Relaxed structures from a DFT study of a neutral Si atom on Ge's site in Cl-covered Ge(001)-2×1

They can include metastable forms and reference structures, such as a clean host or a free molecule. Learned potentials proposed many of the starting structures, and made any amorphous part.

A slab (Cl8Ge111H16Si), relaxed in r2SCAN+rVV10 with the first 32 atoms held:
136
Lattice="11.3144 0 0 0 11.3144 0 0 0 35" pbc="T T F"
H 3.415 0.586 6
H 9.072 0.586 6
H 5.071 2.242 6
H 10.728 2.242 6
H 0.586 3.415 6
H 6.244 3.415 6
H 2.242 5.071 6
H 7.899 5.071 6
H 3.415 6.244 6
H 9.072 6.244 6
H 5.071 7.899 6
H 10.728 7.899 6
H 0.586 9.072 6
H 6.244 9.072 6
H 2.242 10.728 6
H 7.899 10.728 6
Ge 4.243 1.414 7
Ge 9.9 1.414 7
Ge 1.414 4.243 7
Ge 7.072 4.243 7
Ge 4.243 7.072 7
Ge 9.9 7.072 7
Ge 1.414 9.9 7
Ge 7.072 9.9 7
Ge 0 0 8.414
Ge 5.657 0 8.414
Ge 2.829 2.829 8.414
Ge 8.486 2.829 8.414
Ge 0 5.657 8.414
Ge 5.657 5.657 8.414
Ge 2.829 8.486 8.414
Ge 8.486 8.486 8.414
Ge 1.415 1.414 9.818
Ge 7.072 1.413 9.825
Ge 4.242 4.243 9.824
Ge 9.901 4.243 9.818
Ge 1.414 7.071 9.824
Ge 7.071 7.072 9.818
Ge 4.243 9.9 9.818
Ge 9.9 9.9 9.824
Ge 2.829 0 11.225
Ge 0.002 2.829 11.227
Ge 5.658 2.829 11.236
Ge 2.827 5.657 11.239
Ge 8.486 5.657 11.225
Ge 0 8.485 11.236
Ge 5.657 8.488 11.227
Ge 8.486 11.313 11.239
Ge 4.239 1.41 12.642
Ge 9.906 1.419 12.642
Ge 1.409 4.238 12.649
Ge 7.077 4.248 12.643
Ge 4.248 7.077 12.642
Ge 9.895 7.066 12.642
Ge 1.419 9.905 12.641
Ge 7.067 9.895 12.649
Ge 0.008 0.006 14.053
Ge 2.827 2.821 14.059
Ge 8.493 2.835 14.054
Ge 5.664 5.665 14.054
Ge 11.302 5.65 14.059
Ge 2.835 8.493 14.054
Ge 8.479 8.474 14.059
Ge 5.65 11.312 14.059
Ge 1.414 7.072 15.444
Ge 9.901 9.9 15.444
Ge 1.415 1.414 15.486
Ge 7.071 1.421 15.451
Ge 4.25 4.243 15.451
Ge 9.893 4.242 15.494
Ge 7.072 7.064 15.494
Ge 4.243 9.9 15.487
Ge 8.486 0 16.846
Ge 2.829 5.657 16.846
Ge 11.311 8.482 16.847
Ge 2.832 0.003 16.907
Ge 0 2.828 16.907
Ge 5.681 2.852 16.87
Ge 8.463 5.635 16.93
Ge 5.657 8.486 16.907
Ge 4.272 1.443 18.289
Ge 9.871 1.398 18.288
Si 7.049 4.221 18.288
Ge 1.438 4.266 18.289
Ge 4.226 7.042 18.288
Ge 9.917 7.088 18.289
Ge 1.391 9.877 18.288
Ge 7.095 9.923 18.289
Ge 5.688 0.031 19.701
Ge 8.432 2.821 19.676
Ge 2.86 2.859 19.701
Ge 5.649 5.603 19.676
Ge 0.03 5.688 19.702
Ge 2.8 8.452 19.699
Ge 8.517 8.516 19.701
Ge 11.28 11.286 19.699
Ge 1.413 1.413 21.019
Ge 9.892 4.243 21.012
Ge 7.071 7.064 21.012
Ge 4.242 9.899 21.019
Ge 7.072 1.423 21.195
Ge 4.252 4.243 21.195
Ge 1.415 7.072 21.202
Ge 9.901 9.901 21.202
Ge 2.827 -0.001 22.399
Ge 11.307 2.826 22.392
Ge 8.486 5.658 22.399
Ge 5.655 8.478 22.392
Ge 8.486 0.005 22.644
Ge 2.834 5.657 22.644
Ge 5.658 2.829 22.651
Ge 0.001 8.487 22.651
Ge 4.177 1.348 23.948
Ge 1.347 4.175 23.938
Ge 9.836 7.007 23.948
Ge 7.005 9.833 23.938
Ge 9.965 1.48 23.951
Ge 7.139 4.309 23.952
Ge 4.309 7.135 23.951
Ge 1.48 9.966 23.952
Ge 0.524 0.525 25.204
Ge 2.304 2.306 25.197
Ge 9.013 3.355 25.204
Ge 10.795 5.135 25.199
Ge 6.184 6.184 25.204
Ge 7.964 7.966 25.199
Ge 3.354 9.009 25.203
Ge 5.135 10.789 25.197
Cl 0.002 0.005 27.224
Cl 5.67 0.001 27.212
Cl 2.83 2.841 27.213
Cl 8.492 2.833 27.224
Cl 0.013 5.662 27.214
Cl 5.662 5.663 27.224
Cl 2.832 8.486 27.222
Cl 8.491 8.498 27.215

A slab (Cl8Ge111H16Si), relaxed in r2SCAN+rVV10 with the first 32 atoms held:
136
Lattice="11.3144 0 0 0 11.3144 0 0 0 35" pbc="T T F"
H 3.415 0.586 6
H 9.072 0.586 6
H 5.071 2.242 6
H 10.728 2.242 6
H 0.586 3.415 6
H 6.244 3.415 6
H 2.242 5.071 6
H 7.899 5.071 6
H 3.415 6.244 6
H 9.072 6.244 6
H 5.071 7.899 6
H 10.728 7.899 6
H 0.586 9.072 6
H 6.244 9.072 6
H 2.242 10.728 6
H 7.899 10.728 6
Ge 4.243 1.414 7
Ge 9.9 1.414 7
Ge 1.414 4.243 7
Ge 7.072 4.243 7
Ge 4.243 7.072 7
Ge 9.9 7.072 7
Ge 1.414 9.9 7
Ge 7.072 9.9 7
Ge 0 0 8.414
Ge 5.657 0 8.414
Ge 2.829 2.829 8.414
Ge 8.486 2.829 8.414
Ge 0 5.657 8.414
Ge 5.657 5.657 8.414
Ge 2.829 8.486 8.414
Ge 8.486 8.486 8.414
Ge 1.414 1.414 9.816
Ge 7.071 1.418 9.826
Ge 4.243 4.243 9.823
Ge 9.896 4.244 9.819
Ge 1.418 7.07 9.825
Ge 7.072 7.072 9.817
Ge 4.244 9.896 9.819
Ge 9.901 9.9 9.823
Ge 2.829 -0.001 11.222
Ge 8.485 0.001 11.234
Ge 0 2.829 11.222
Ge 5.658 2.835 11.241
Ge 2.835 5.657 11.241
Ge 8.48 5.657 11.229
Ge 0.001 8.485 11.234
Ge 5.657 8.479 11.229
Ge 4.238 1.41 12.639
Ge 9.902 1.423 12.638
Ge 1.41 4.238 12.639
Ge 9.895 7.067 12.639
Ge 1.423 9.901 12.638
Ge 7.067 9.895 12.638
Ge 7.055 4.27 12.661
Ge 4.27 7.054 12.661
Ge 0.007 0.007 14.049
Ge 2.828 2.828 14.05
Ge 8.487 2.842 14.05
Si 5.664 5.664 14.048
Ge 2.842 8.486 14.05
Ge 8.473 8.473 14.05
Ge 5.65 11.307 14.05
Ge 11.307 5.65 14.05
Ge 7.072 1.414 15.44
Ge 4.266 4.266 15.416
Ge 1.415 7.072 15.44
Ge 9.898 9.897 15.439
Ge 1.417 1.417 15.481
Ge 9.9 4.242 15.483
Ge 7.048 7.048 15.458
Ge 4.243 9.9 15.483
Ge 8.487 -0.001 16.841
Ge 5.658 2.836 16.834
Ge 2.836 5.657 16.835
Ge 0 8.487 16.842
Ge 2.828 0 16.902
Ge 0.001 2.828 16.902
Ge 8.478 5.657 16.895
Ge 5.657 8.478 16.895
Ge 4.266 1.443 18.278
Ge 9.878 1.391 18.285
Ge 7.049 4.219 18.284
Ge 1.443 4.265 18.279
Ge 4.22 7.049 18.284
Ge 9.918 7.095 18.278
Ge 1.391 9.878 18.285
Ge 7.095 9.917 18.278
Ge 5.688 0.031 19.688
Ge 8.455 2.797 19.697
Ge 2.86 2.86 19.697
Ge 5.626 5.626 19.697
Ge 0.031 5.688 19.689
Ge 2.797 8.455 19.697
Ge 8.516 8.516 19.697
Ge 11.284 11.284 19.698
Ge 1.415 1.415 21.017
Ge 9.903 4.243 21.013
Ge 7.071 7.072 21.017
Ge 4.243 9.903 21.013
Ge 7.071 1.412 21.197
Ge 4.243 4.243 21.2
Ge 1.412 7.071 21.197
Ge 9.9 9.9 21.2
Ge 2.829 0 22.396
Ge 0 2.829 22.396
Ge 8.488 5.657 22.394
Ge 5.657 8.488 22.394
Ge 8.485 0 22.648
Ge 5.657 2.826 22.646
Ge 2.827 5.657 22.646
Ge 0 8.485 22.648
Ge 4.177 1.348 23.949
Ge 9.966 1.48 23.947
Ge 1.348 4.177 23.948
Ge 7.139 4.307 23.945
Ge 9.835 7.005 23.948
Ge 4.308 7.138 23.945
Ge 7.005 9.834 23.948
Ge 1.481 9.966 23.947
Ge 0.524 0.524 25.201
Ge 2.305 2.305 25.201
Ge 9.01 3.352 25.201
Ge 10.791 5.133 25.202
Ge 6.181 6.18 25.197
Ge 7.961 7.961 25.2
Ge 3.353 9.009 25.201
Ge 5.133 10.79 25.202
Cl 5.659 0.001 27.22
Cl 2.829 2.829 27.22
Cl 8.484 2.826 27.219
Cl 0.002 5.659 27.219
Cl 5.653 5.653 27.214
Cl 2.826 8.482 27.218
Cl 8.486 8.485 27.219
Cl 11.312 11.312 27.218
